Relaxed structures from a DFT study of the reaction N-H* + Hf(NEt2)4 → N-Hf(NEt2)3* + HNEt2 (first ligand exchange) on β-Si3N4(0001) with 6.0 NH2 and 6.0 NH per nm²

They can include metastable forms and reference structures, such as a clean host or a free molecule. Learned potentials proposed many of the starting structures, and made any amorphous part.

A slab (C12H74HfN72Si45), relaxed in r2SCAN+rVV10 with the first 60 atoms held:
204
Lattice="13.1581 0 0 -6.5791 11.3953 0 0 0 30" pbc="T T F"
H 10.907 0.976 6
H 6.859 1.361 6
H 1.971 1.461 6
H 4.328 4.775 6
H 0.28 5.159 6
H 8.55 5.26 6
H -2.251 8.573 6
H 6.859 8.958 6
H 1.971 9.058 6
H 4.546 1.866 6.36
H -0.657 2.727 6.36
H 9.269 3.005 6.359
H -2.033 5.664 6.36
H 5.922 6.525 6.36
H 2.689 6.803 6.359
H 4.546 9.463 6.36
H -0.657 10.323 6.36
H -3.89 10.602 6.359
N 8.772 0 7.197
Si 10.487 0.212 7.197
Si 7.731 1.379 7.197
Si 1.52 2.207 7.197
N -0.203 2.392 7.197
N 4.609 2.426 7.197
N 8.752 2.779 7.197
N 2.193 3.798 7.197
Si 3.908 4.011 7.197
Si 1.152 5.177 7.197
Si 8.099 6.006 7.197
N -1.97 6.225 7.197
N 6.376 6.191 7.197
N 2.173 6.577 7.197
N -4.386 7.597 7.197
Si -2.672 7.809 7.197
Si 7.731 8.975 7.197
Si 1.52 9.804 7.197
N -0.203 9.989 7.197
N 4.609 10.023 7.197
N -4.406 10.375 7.197
N 4.386 0 8.649
N 10.985 1.02 8.649
N 1.97 1.372 8.649
N 6.783 1.406 8.649
Si 5.059 1.591 8.649
Si -1.152 2.42 8.649
Si 9.251 3.586 8.649
N -2.193 3.799 8.649
N 4.406 4.818 8.649
N 0.203 5.205 8.649
N 8.549 5.171 8.649
Si -1.52 5.389 8.649
Si 5.427 6.218 8.649
Si 2.672 7.384 8.649
N 4.386 7.597 8.649
N -2.173 8.617 8.649
N 1.97 8.969 8.649
N 6.782 9.003 8.649
Si 5.059 9.188 8.649
Si -1.152 10.017 8.649
Si -3.908 11.183 8.649
Si 10.491 0.199 10.104
Si 7.739 1.389 10.102
Si 1.503 2.209 10.1
N -0.221 2.388 10.096
N 4.619 2.415 10.093
N 8.763 2.79 10.093
N 2.192 3.799 10.129
Si 3.914 3.998 10.101
Si 1.16 5.191 10.099
Si 8.085 6.004 10.103
N -1.964 6.21 10.093
N 6.359 6.19 10.096
N 2.181 6.594 10.098
N 8.771 7.596 10.13
Si -2.666 7.796 10.098
Si 7.738 8.987 10.098
Si 1.506 9.799 10.117
N -0.218 9.987 10.093
N 4.614 10.007 10.095
N -4.399 10.389 10.091
N 2.193 11.391 10.135
N 0.216 5.222 11.55
N -2.169 8.6 11.548
Si -1.169 10.01 11.546
Si -3.908 11.205 11.546
N 4.386 0.007 11.637
N 10.988 0.991 11.565
N 1.949 1.377 11.554
N 6.801 1.427 11.554
Si 5.084 1.591 11.554
Si -1.167 2.4 11.558
Si 9.247 3.598 11.556
N -2.192 3.795 11.646
N 4.409 4.801 11.557
N 8.529 5.173 11.558
Si -1.504 5.381 11.553
Si 5.415 6.205 11.556
Si 2.661 7.402 11.563
N 1.933 8.968 11.59
N 6.793 9.02 11.552
Si 5.071 9.179 11.553
N 4.382 7.593 11.651
N -0.159 2.417 12.938
N 4.555 2.452 12.933
N 8.759 2.719 12.933
N 6.42 6.221 12.94
N -2.016 6.25 12.931
N -0.181 10.041 12.932
N 4.539 10.033 12.935
N -4.387 10.321 12.925
Si 10.462 0.217 13.03
Si 7.723 1.363 13.03
Si 1.534 2.206 13.017
Si 3.893 4.021 13.016
Si 1.137 5.154 13.012
Si 8.115 6.004 13.023
N 2.187 6.511 12.951
Si -2.683 7.819 13.005
Si 7.737 8.965 13.002
Si 1.506 9.797 13.077
N 2.189 3.796 13.183
N -4.386 7.595 13.179
N 2.182 11.385 13.202
H 4.135 1.818 13.612
H 9.496 2.698 13.635
H -0.502 3.094 13.619
H -2.413 5.619 13.626
H 2.973 6.403 13.594
H 6.079 6.894 13.626
H 4.163 9.394 13.63
H -3.627 10.27 13.602
H -0.537 10.721 13.599
H 1.802 7.937 14.309
N 10.942 1.094 14.437
N 6.749 1.34 14.424
N 2.098 1.372 14.423
N 4.328 4.928 14.429
N 0.12 5.071 14.403
N 8.671 5.175 14.433
N -2.237 8.727 14.406
N 6.745 8.944 14.413
H 1.793 0.417 14.549
H 11.926 1.302 14.534
H -1.248 8.896 14.534
N 1.855 8.937 14.543
H 6.107 9.722 14.513
H 6.014 2.006 14.588
H 8.35 4.228 14.582
H 5.31 5.122 14.567
H -0.501 5.848 14.577
H 6.965 0.734 15.203
H 0.631 4.832 15.241
H 10.551 0.741 15.3
H 2.026 1.901 15.281
H 3.9 4.585 15.278
H 8.634 5.716 15.286
H -2.68 8.419 15.26
H 7.27 8.803 15.265
H -1.877 11.364 15.416
H 4.415 9.002 15.68
H 8.873 1.496 16.32
H 2.328 6.491 16.445
H -1.825 6.865 16.491
H 6.127 7.456 16.498
C -2.002 11.343 16.497
Hf 1.529 9.203 16.558
H -2.991 10.929 16.71
C 4.613 8.981 16.752
H -1.039 9.463 16.782
H 4.59 0.975 16.868
H 4.529 6.82 16.851
H 1.048 5.433 16.984
H 5.351 9.778 16.954
N 0.459 10.91 16.993
C 5.228 7.622 17.092
H -1.151 5.384 17.156
C -0.933 10.49 17.175
H 6.626 1.563 17.252
C 1.614 6.331 17.267
C 8.734 1.272 17.379
C -1.523 6.376 17.42
N 0.719 7.483 17.352
N 3.368 9.275 17.452
C 7.315 0.794 17.627
H 9.467 0.518 17.675
H 8.932 2.187 17.941
H -2.408 6.238 18.047
C -0.468 7.21 18.146
H 5.498 7.537 18.146
H -1.166 10.42 18.252
H 3.035 5.153 18.403
C 2.389 6.023 18.547
H -0.917 8.156 18.459
H 7.118 0.726 18.712
H 3.015 6.869 18.828
C 3.592 9.518 18.87
H 4.211 10.424 18.994
H -0.195 6.698 19.081
H 4.179 8.701 19.313
H 1.712 10.511 19.33
H 1.717 5.798 19.377
H 1.701 8.765 19.614
C 2.312 9.669 19.677
H 2.549 9.842 20.728

A slab (C12H74HfN72Si45), relaxed in r2SCAN+rVV10 with the first 60 atoms held:
204
Lattice="13.1581 0 0 -6.5791 11.3953 0 0 0 30" pbc="T T F"
H 10.907 0.976 6
H 6.859 1.361 6
H 1.971 1.461 6
H 4.328 4.775 6
H 0.28 5.159 6
H 8.55 5.26 6
H -2.251 8.573 6
H 6.859 8.958 6
H 1.971 9.058 6
H 4.546 1.866 6.36
H -0.657 2.727 6.36
H 9.269 3.005 6.359
H -2.033 5.664 6.36
H 5.922 6.525 6.36
H 2.689 6.803 6.359
H 4.546 9.463 6.36
H -0.657 10.323 6.36
H -3.89 10.602 6.359
N 8.772 0 7.197
Si 10.487 0.212 7.197
Si 7.731 1.379 7.197
Si 1.52 2.207 7.197
N -0.203 2.392 7.197
N 4.609 2.426 7.197
N 8.752 2.779 7.197
N 2.193 3.798 7.197
Si 3.908 4.011 7.197
Si 1.152 5.177 7.197
Si 8.099 6.006 7.197
N -1.97 6.225 7.197
N 6.376 6.191 7.197
N 2.173 6.577 7.197
N -4.386 7.597 7.197
Si -2.672 7.809 7.197
Si 7.731 8.975 7.197
Si 1.52 9.804 7.197
N -0.203 9.989 7.197
N 4.609 10.023 7.197
N -4.406 10.375 7.197
N 4.386 0 8.649
N 10.985 1.02 8.649
N 1.97 1.372 8.649
N 6.783 1.406 8.649
Si 5.059 1.591 8.649
Si -1.152 2.42 8.649
Si 9.251 3.586 8.649
N -2.193 3.799 8.649
N 4.406 4.818 8.649
N 0.203 5.205 8.649
N 8.549 5.171 8.649
Si -1.52 5.389 8.649
Si 5.427 6.218 8.649
Si 2.672 7.384 8.649
N 4.386 7.597 8.649
N -2.173 8.617 8.649
N 1.97 8.969 8.649
N 6.782 9.003 8.649
Si 5.059 9.188 8.649
Si -1.152 10.017 8.649
Si -3.908 11.183 8.649
Si 10.492 0.199 10.104
Si 7.74 1.388 10.1
Si 1.504 2.209 10.1
N -0.221 2.389 10.096
N 4.619 2.416 10.093
N 8.763 2.79 10.094
N 2.192 3.8 10.129
Si 3.913 3.998 10.101
Si 1.16 5.191 10.099
Si 8.085 6.005 10.103
N -1.964 6.21 10.094
N 6.359 6.189 10.096
N 2.18 6.594 10.098
N 8.771 7.596 10.131
Si -2.666 7.796 10.098
Si 7.738 8.987 10.098
Si 1.506 9.799 10.117
N -0.218 9.986 10.093
N 4.614 10.007 10.095
N -4.399 10.389 10.091
N 2.194 11.391 10.134
N 6.799 1.424 11.55
N 0.216 5.22 11.55
N -2.17 8.601 11.548
Si -1.167 10.01 11.549
Si -3.907 11.204 11.547
N 4.386 0.007 11.635
N 10.989 0.993 11.564
N 1.951 1.377 11.553
Si 5.082 1.59 11.553
Si -1.165 2.402 11.558
Si 9.246 3.598 11.558
N 10.966 3.795 11.65
N 4.408 4.801 11.557
N 8.529 5.172 11.558
Si -1.504 5.382 11.554
Si 5.415 6.204 11.557
Si 2.661 7.402 11.565
N 1.935 8.969 11.59
N 6.792 9.019 11.552
Si 5.071 9.178 11.553
N 4.382 7.592 11.652
N -0.156 2.418 12.937
N 4.565 2.454 12.934
N 8.754 2.72 12.938
N 6.419 6.218 12.941
N -2.016 6.252 12.933
N -0.179 10.041 12.935
N 4.541 10.033 12.936
N -4.39 10.322 12.925
Si 10.464 0.217 13.026
Si 7.72 1.36 13.02
Si 1.537 2.205 13.016
Si 3.897 4.02 13.017
Si 1.14 5.152 13.011
Si 8.115 6.005 13.021
N 2.184 6.512 12.951
Si -2.685 7.822 13.005
Si 7.735 8.965 13.003
Si 1.508 9.799 13.077
N 2.193 3.794 13.181
N 8.77 7.595 13.176
N 2.184 11.388 13.196
H 4.171 1.819 13.626
H 9.5 2.685 13.632
H -0.495 3.1 13.616
H -2.417 5.621 13.625
H 2.967 6.409 13.6
H 6.081 6.896 13.623
H 4.156 9.396 13.628
H -3.632 10.274 13.606
H -0.532 10.726 13.602
H 1.79 7.95 14.327
N 10.946 1.095 14.433
N 6.717 1.293 14.408
N 2.096 1.371 14.427
N 4.328 4.926 14.431
N 0.123 5.062 14.402
N 8.677 5.18 14.432
N -2.241 8.735 14.404
N 6.743 8.936 14.412
H 11.931 1.31 14.514
H -1.252 8.916 14.51
N 1.872 8.952 14.545
H 6.099 9.709 14.515
H 1.785 0.418 14.552
H 6.076 2.04 14.619
H 8.366 4.231 14.584
H 5.309 5.127 14.571
H -0.498 5.839 14.575
H 7.11 0.839 15.221
H 0.632 4.822 15.24
H 10.58 0.719 15.297
H 2.009 1.902 15.282
H 3.898 4.586 15.28
H 8.644 5.723 15.284
H -2.655 8.402 15.264
H 7.262 8.788 15.267
H 4.412 8.869 15.68
H -1.297 11.303 16.09
H 8.986 1.561 16.333
H -1.743 6.71 16.305
H 2.336 6.522 16.539
H 6.091 7.317 16.465
H -0.954 9.639 16.49
Hf 1.582 9.233 16.569
C 4.642 8.895 16.746
H 5.397 9.689 16.888
C -0.85 10.67 16.873
H 1.005 5.487 16.981
H 4.519 6.747 17.013
N 0.575 10.958 17.027
C 5.255 7.545 17.128
H 6.711 1.603 17.22
H -1.133 5.345 17.236
C -1.53 6.358 17.317
C 1.562 6.375 17.306
N 0.685 7.543 17.323
C 8.833 1.337 17.39
N 3.422 9.24 17.466
C 7.412 0.859 17.631
H 9.558 0.576 17.689
H -2.472 6.294 17.869
H 9.035 2.246 17.959
C -0.566 7.311 18.026
H -2.682 10.409 17.998
H 5.622 7.526 18.155
H -1.068 8.27 18.164
C -1.672 10.796 18.154
H 4.817 0.445 18.455
H 2.856 5.161 18.552
C 2.237 6.058 18.64
H 7.21 0.834 18.713
C 3.68 9.477 18.879
H -0.379 6.931 19.043
H 2.876 6.884 18.951
H -1.211 10.248 18.979
H 4.368 10.334 18.987
H 4.207 8.621 19.323
H 1.501 5.874 19.424
H 1.906 10.636 19.374
H 1.728 8.895 19.62
C 2.425 9.734 19.698
H 2.684 9.857 20.751

A slab (C12H74HfN72Si45), relaxed in r2SCAN+rVV10 with the first 60 atoms held:
204
Lattice="13.1581 0 0 -6.5791 11.3953 0 0 0 30" pbc="T T F"
H 10.907 0.976 6
H 6.859 1.361 6
H 1.971 1.461 6
H 4.328 4.775 6
H 0.28 5.159 6
H 8.55 5.26 6
H -2.251 8.573 6
H 6.859 8.958 6
H 1.971 9.058 6
H 4.546 1.866 6.36
H -0.657 2.727 6.36
H 9.268 3.005 6.359
H -2.033 5.664 6.36
H 5.922 6.525 6.36
H 2.69 6.803 6.359
H 4.546 9.463 6.36
H -0.657 10.323 6.36
H -3.89 10.602 6.359
N 8.772 0 7.197
Si 10.487 0.212 7.197
Si 7.731 1.378 7.197
Si 1.52 2.207 7.197
N -0.203 2.392 7.197
N 4.609 2.426 7.197
N 8.752 2.779 7.197
N 2.193 3.798 7.197
Si 3.908 4.011 7.197
Si 1.152 5.177 7.197
Si 8.099 6.006 7.197
N -1.97 6.225 7.197
N 6.376 6.19 7.197
N 2.173 6.577 7.197
N -4.386 7.597 7.197
Si -2.672 7.809 7.197
Si 7.731 8.975 7.197
Si 1.52 9.804 7.197
N -0.203 9.989 7.197
N 4.609 10.023 7.197
N -4.406 10.375 7.197
N 4.386 0 8.649
N 10.985 1.02 8.649
N 1.97 1.372 8.649
N 6.782 1.406 8.649
Si 5.059 1.591 8.649
Si -1.152 2.42 8.649
Si 9.251 3.586 8.649
N -2.193 3.798 8.649
N 4.406 4.818 8.649
N 0.203 5.205 8.649
N 8.549 5.171 8.649
Si -1.52 5.39 8.649
Si 5.427 6.218 8.649
Si 2.672 7.384 8.649
N 4.386 7.597 8.649
N -2.173 8.617 8.649
N 1.97 8.969 8.649
N 6.782 9.003 8.649
Si 5.059 9.188 8.649
Si -1.152 10.017 8.649
Si -3.908 11.183 8.649
Si 10.491 0.196 10.096
Si 7.743 1.387 10.097
Si 1.508 2.211 10.1
N -0.219 2.391 10.092
N 4.612 2.413 10.094
N 8.757 2.795 10.096
N 2.191 3.799 10.123
Si 3.91 4.002 10.096
Si 1.154 5.189 10.113
Si 8.086 6.013 10.099
N -1.955 6.213 10.103
N 6.363 6.2 10.09
N 2.176 6.592 10.099
N -4.384 7.602 10.128
Si -2.662 7.797 10.105
Si 7.738 8.99 10.104
Si 1.506 9.802 10.101
N -0.22 9.989 10.096
N 4.618 10.009 10.094
N -4.399 10.394 10.102
N 2.194 11.392 10.123
N 10.979 1.007 11.544
N 6.8 1.402 11.549
Si 5.082 1.581 11.542
Si -1.179 2.413 11.539
N 4.414 4.811 11.535
Si 5.415 6.215 11.549
N 1.958 1.383 11.563
Si 9.24 3.614 11.555
N 0.222 5.206 11.578
N 8.533 5.187 11.554
Si -1.493 5.392 11.572
Si 2.655 7.395 11.568
N -2.169 8.602 11.559
N 1.949 8.974 11.556
N 6.796 9.023 11.559
Si 5.074 9.182 11.556
Si -1.162 10.003 11.557
Si -3.914 11.202 11.566
N 10.958 3.807 11.653
N 4.377 7.598 11.653
N -2.192 11.394 11.656
N -0.177 2.413 12.916
N 4.606 2.474 12.914
N 8.738 2.739 12.937
N 6.425 6.235 12.924
N -0.155 10.011 12.942
N 4.566 10.054 12.935
Si 10.477 0.228 13.007
Si 7.728 1.364 13.009
Si 1.513 2.246 12.995
Si 3.927 4.043 13.006
Si 8.116 6.028 13.013
N -1.989 6.263 12.964
N 2.144 6.536 12.961
Si -2.673 7.832 13.029
Si 7.722 8.976 13.027
Si 1.541 9.805 13.018
N -4.425 10.361 12.965
N 2.233 3.795 13.128
Si 1.144 5.147 13.068
N 8.77 0.002 13.171
N -4.38 7.616 13.178
H 9.496 2.686 13.617
H -0.529 3.072 13.608
H 2.903 6.498 13.642
H 6.078 6.901 13.613
H 4.144 9.425 13.617
H -0.522 10.653 13.64
H 4.615 1.886 13.735
H -2.401 5.636 13.654
H -3.675 10.305 13.654
N 10.882 1.127 14.416
N 6.746 1.324 14.449
N 4.341 4.953 14.396
N 8.671 5.201 14.419
N -2.255 8.758 14.432
N 6.719 8.886 14.431
N 2.122 8.991 14.425
H 5.309 5.193 14.547
N 1.702 1.598 14.626
H 8.379 4.247 14.563
N 0.334 4.911 14.562
H 1.791 8.054 14.601
H -1.269 8.918 14.588
H 6.032 9.612 14.57
H 1.135 0.763 14.742
H 11.835 1.347 14.661
H 6.322 2.2 14.726
H -0.42 5.559 14.762
H 2.644 1.328 14.884
H 7.242 0.932 15.239
H 10.351 0.864 15.233
H 3.876 4.666 15.256
H 8.652 5.734 15.277
H -2.695 8.424 15.28
H 7.207 8.67 15.29
H 2.125 9.548 15.268
H 4.014 2.368 15.406
H 10.861 3.605 15.424
H -0.378 7.332 16.022
Hf 1.015 3.729 16.188
H -6.37 11.157 16.351
C 4.039 2.522 16.485
C 10.747 3.728 16.502
H 1.872 6.435 16.488
H 5.043 2.931 16.666
H 9.678 3.776 16.719
H -1.959 4.681 16.787
H 0.592 8.561 16.843
H 4.802 0.541 16.928
H 3.04 0.628 16.913
N 3.03 3.507 16.871
H 10.848 1.644 16.985
N -0.357 2.436 17.012
C 0.12 7.582 16.96
H 4.184 6.082 17.072
C 3.947 1.17 17.192
H 5.474 4.889 17.234
C 11.378 2.57 17.251
C 1.152 6.512 17.314
H 5.368 11.169 17.395
C 6.445 11.345 17.371
N 0.568 5.195 17.551
C 4.592 5.308 17.725
H -0.641 7.677 17.736
C 0.223 1.367 17.818
H 1.313 1.472 17.811
C 3.534 4.247 18.039
H 6.915 10.607 18.027
H 1.742 6.843 18.183
H 3.936 1.295 18.277
H 11.197 2.688 18.335
H 2.699 4.735 18.529
H 4.928 5.785 18.649
H 3.952 3.542 18.774
H -0.844 4.27 18.759
C -0.166 5.121 18.805
H -0.082 1.496 18.871
H -0.802 6.01 18.928
H 1.238 4.02 20.042
C 0.692 4.966 20.062
H 1.417 5.775 20.171
H 0.056 4.972 20.951

A slab (C12H74HfN72Si45), relaxed in r2SCAN+rVV10 with the first 60 atoms held:
204
Lattice="13.1581 0 0 -6.5791 11.3953 0 0 0 30" pbc="T T F"
H 10.907 0.976 6
H 6.859 1.361 6
H 1.971 1.461 6
H 4.328 4.775 6
H 0.28 5.159 6
H 8.55 5.26 6
H -2.251 8.573 6
H 6.859 8.958 6
H 1.971 9.058 6
H 4.546 1.866 6.36
H -0.657 2.727 6.36
H 9.269 3.005 6.359
H -2.033 5.664 6.36
H 5.922 6.525 6.36
H 2.689 6.803 6.359
H 4.546 9.463 6.36
H -0.657 10.323 6.36
H -3.89 10.602 6.359
N 8.772 0 7.197
Si 10.487 0.212 7.197
Si 7.731 1.379 7.197
Si 1.52 2.207 7.197
N -0.203 2.392 7.197
N 4.609 2.426 7.197
N 8.752 2.779 7.197
N 2.193 3.798 7.197
Si 3.908 4.011 7.197
Si 1.152 5.177 7.197
Si 8.099 6.006 7.197
N -1.97 6.225 7.197
N 6.376 6.191 7.197
N 2.173 6.577 7.197
N -4.386 7.597 7.197
Si -2.672 7.809 7.197
Si 7.731 8.975 7.197
Si 1.52 9.804 7.197
N -0.203 9.989 7.197
N 4.609 10.023 7.197
N -4.406 10.375 7.197
N 4.386 0 8.649
N 10.985 1.02 8.649
N 1.97 1.372 8.649
N 6.783 1.406 8.649
Si 5.059 1.591 8.649
Si -1.152 2.42 8.649
Si 9.251 3.586 8.649
N -2.193 3.799 8.649
N 4.406 4.818 8.649
N 0.203 5.205 8.649
N 8.549 5.171 8.649
Si -1.52 5.389 8.649
Si 5.427 6.218 8.649
Si 2.672 7.384 8.649
N 4.386 7.597 8.649
N -2.173 8.617 8.649
N 1.97 8.969 8.649
N 6.782 9.003 8.649
Si 5.059 9.188 8.649
Si -1.152 10.017 8.649
Si -3.908 11.183 8.649
Si 10.491 0.199 10.102
Si 7.74 1.389 10.098
Si 1.506 2.208 10.1
N -0.219 2.389 10.094
N 4.616 2.415 10.092
N 8.764 2.79 10.094
N 2.192 3.799 10.129
Si 3.913 3.999 10.1
Si 1.16 5.191 10.099
Si 8.085 6.005 10.103
N -1.964 6.21 10.094
N 6.359 6.19 10.097
N 2.18 6.595 10.1
N -4.387 7.596 10.131
Si -2.665 7.797 10.1
Si 7.738 8.987 10.099
Si 1.507 9.8 10.115
N -0.217 9.985 10.094
N 4.614 10.007 10.096
N -4.398 10.388 10.092
N 2.193 11.392 10.132
N 6.796 1.427 11.545
N 0.215 5.219 11.548
Si -3.905 11.2 11.549
N 4.389 0.003 11.641
N 10.988 0.997 11.558
N 1.955 1.375 11.552
Si 5.079 1.589 11.552
Si -1.164 2.401 11.555
Si 9.246 3.599 11.558
N 4.405 4.803 11.556
N 8.531 5.173 11.557
Si -1.505 5.381 11.554
Si 5.414 6.205 11.558
Si 2.657 7.402 11.569
N -2.168 8.6 11.553
N 1.942 8.973 11.585
N 6.791 9.016 11.551
Si 5.069 9.179 11.556
Si -1.162 10.006 11.554
N 10.966 3.794 11.65
N 4.38 7.592 11.658
N -0.155 2.406 12.933
N 4.559 2.456 12.93
N 8.747 2.729 12.941
N 6.421 6.216 12.94
N -2.015 6.25 12.934
N -0.17 10.026 12.941
N 4.545 10.041 12.936
N -4.394 10.319 12.928
Si 10.467 0.225 13.023
Si 7.714 1.367 13.015
Si 1.539 2.201 13.015
Si 3.893 4.023 13.016
Si 1.134 5.148 13.013
Si 8.116 6.003 13.021
N 2.167 6.518 12.959
Si -2.682 7.82 13.011
Si 7.734 8.959 13.002
Si 1.524 9.81 13.068
N 8.764 0.008 13.183
N 2.19 3.794 13.183
N 8.773 7.593 13.177
H 4.163 1.82 13.62
H 9.499 2.683 13.628
H -0.499 3.088 13.61
H -2.424 5.618 13.621
H 2.948 6.42 13.611
H 6.081 6.891 13.624
H 4.162 9.411 13.637
H -3.638 10.274 13.611
H -0.522 10.714 13.606
N 10.938 1.105 14.431
N 6.696 1.285 14.39
N 2.101 1.368 14.425
N 4.326 4.931 14.428
N 0.101 5.028 14.388
N 8.678 5.179 14.434
H 1.846 8.001 14.386
N -2.24 8.723 14.421
N 6.734 8.919 14.409
H 11.924 1.302 14.534
H -1.251 8.904 14.535
N 1.949 9.01 14.543
H 6.101 9.7 14.513
H 1.784 0.418 14.553
H 6.046 2.027 14.592
H 8.367 4.229 14.579
H 5.308 5.124 14.571
H -0.534 5.784 14.59
H 7.074 0.829 15.21
H 0.542 4.676 15.224
H 10.543 0.748 15.292
H 2.027 1.901 15.281
H 3.886 4.603 15.277
H 8.624 5.722 15.285
H -2.655 8.379 15.276
H 7.251 8.762 15.264
H 4.65 8.957 15.888
H 8.788 1.843 16.095
H -1.295 11.326 16.248
H 1.507 5.985 16.297
H -1.419 6.699 16.466
H 2.798 7.112 16.562
Hf 1.736 9.437 16.556
H -0.82 9.684 16.613
H 5.501 10.162 16.846
C 4.824 9.291 16.914
C -0.754 10.721 16.993
N 0.657 11.104 17.046
C 1.918 6.663 17.056
H 6.434 7.855 17.105
C 8.772 1.655 17.17
H 6.632 1.703 17.255
H -0.581 5.368 17.266
H 9.609 0.998 17.413
C -1.092 6.318 17.437
N 0.972 7.732 17.369
N 3.547 9.695 17.472
C 7.447 1.043 17.593
H 8.931 2.608 17.68
C 5.549 8.172 17.663
H 4.9 7.302 17.783
H 3.19 5.154 17.934
H -1.976 6.109 18.044
C -0.19 7.333 18.136
C 2.412 5.853 18.25
H -2.476 10.346 18.255
C -1.482 10.793 18.332
H -0.774 8.229 18.354
H 4.97 0.434 18.65
H 7.381 1.029 18.691
H 1.606 5.267 18.695
H 5.877 8.493 18.652
C 3.604 10.205 18.841
H 2.826 6.503 19.021
H 4.582 10.683 19.003
H 2.863 11.004 18.959
H 0.108 6.928 19.115
H -0.924 10.269 19.112
H 2.346 8.741 19.812
H 4.066 8.371 19.941
C 3.337 9.181 19.945
H 3.368 9.665 20.925
